Relaxed structures: F-43m CdTe(110) on P63/mmc InGaO3(10-12)

3 cells of CdTe(110) on 2 of InGaO3(10-12), with [001] along [1-210]; the film is strained by +1.8% and −3.7% in the plane and +0.5% along its normal. The learned potential PET-MAD placed the film on the substrate, for up to three pairs of terminations. DFT then relaxed up to 6 Å on each side of the interface, with the rest of the substrate held and the rest of the film rigid, and the same atoms of each slab alone.

The strained slab of F-43m CdTe(110) alone (30 Cd and 30 Te atoms), relaxed in r2SCAN+rVV10:
60
Lattice="6.643 0 0 0 13.3323 0 0 0 34.56" pbc="T T F"
Te 4.534 1.56 6.634
Te 4.534 6.006 6.634
Te 4.536 10.449 6.634
Cd 3.138 3.784 7.481
Cd 3.138 8.229 7.481
Cd 3.139 12.671 7.481
Cd 5.906 1.564 9.069
Cd 5.906 6.007 9.069
Cd 5.906 10.451 9.069
Te 1 3.784 9.221
Te 0.999 8.228 9.221
Te 0.998 12.672 9.222
Te 4.383 1.547 11.481
Cd 2.666 3.77 11.482
Te 4.383 5.992 11.481
Cd 2.666 8.214 11.482
Te 4.383 10.436 11.481
Cd 2.666 12.658 11.482
Cd 5.988 1.548 13.801
Te 1.061 3.769 13.8
Cd 5.988 5.992 13.801
Te 1.061 8.214 13.8
Cd 5.988 10.436 13.801
Te 1.061 12.658 13.8
Te 4.383 1.547 16.119
Cd 2.666 3.77 16.12
Te 4.383 5.992 16.119
Cd 2.666 8.214 16.12
Te 4.383 10.436 16.119
Cd 2.666 12.658 16.12
Cd 5.988 1.548 18.439
Te 1.061 3.769 18.438
Cd 5.988 5.992 18.439
Te 1.061 8.214 18.438
Cd 5.988 10.436 18.439
Te 1.061 12.658 18.438
Te 4.383 1.547 20.758
Cd 2.666 3.77 20.758
Te 4.383 5.992 20.758
Cd 2.666 8.214 20.758
Te 4.383 10.436 20.758
Cd 2.666 12.658 20.758
Cd 5.988 1.548 23.077
Te 1.061 3.769 23.077
Cd 5.988 5.992 23.077
Te 1.061 8.214 23.077
Cd 5.988 10.436 23.077
Te 1.061 12.658 23.077
Te 4.32 1.562 25.339
Te 4.32 6.006 25.339
Te 4.32 10.45 25.339
Cd 2.583 3.785 25.49
Cd 2.583 8.229 25.49
Cd 2.583 12.674 25.49
Cd 6.46 1.562 27.079
Cd 6.46 6.006 27.079
Cd 6.46 10.45 27.079
Te 1.211 3.783 27.926
Te 1.211 8.227 27.926
Te 1.211 12.671 27.926
